Relaxed crystal structures

SrZnCl4 (I41/a), relaxed in r2SCAN:
{"group": "I4_1/a", "origin": 2, "cell": {"a": 6.507, "c": 14.405}, "sites": [["Sr", "4a", 0, 0.25, 0.125], ["Zn", "4b", 0, 0.25, 0.625], ["Cl", "16f", 0.1558, 0.008, 0.2935]]}

CsBF4 (I41/amd), relaxed in r2SCAN:
{"group": "I4_1/amd", "origin": 2, "cell": {"a": 5.388, "c": 14.08}, "sites": [["Cs", "4a", 0, 0.75, 0.125], ["B", "4b", 0, 0.25, 0.375], ["F", "16h", 0, 0.0366, 0.3179]]}

RbGaF4 (I41/a), relaxed in r2SCAN:
{"group": "I4_1/a", "origin": 2, "cell": {"a": 5.831, "c": 12.348}, "sites": [["Rb", "4a", 0, 0.25, 0.125], ["Ga", "4b", 0, 0.25, 0.625], ["F", "16f", 0.1429, -0.04, 0.2948]]}
